Relaxed surfaces of CuGaZn2 (Pmm2)

Miller indices refer to the conventional cell with roughly a = 2.7 Å, b = 4.4 Å, c = 4.7 Å. A slab's termination, or an adsorbate's site, needn't be the most stable one. Unless it was free, the lattice is the bulk crystal's, which may come from another functional.

A (010) slab (3 Cu, 3 Ga and 6 Zn atoms), relaxed in r2SCAN+rVV10 with the first 4 atoms held:
12
Lattice="2.6729 0 0 0 4.4897 0 0 0 25.491" pbc="T T F"
Ga 1.336 2.225 11.61
Cu 0 4.465 11.61
Zn 1.336 0.745 13.881
Zn 0 3.044 13.881
Ga 1.336 2.219 6.989
Cu 0 4.468 7.252
Zn 1.336 0.744 9.379
Zn 0 3.014 9.375
Cu 0 4.483 16.07
Ga 1.336 2.255 16.153
Zn 1.336 0.743 18.378
Zn 0 3.025 18.515
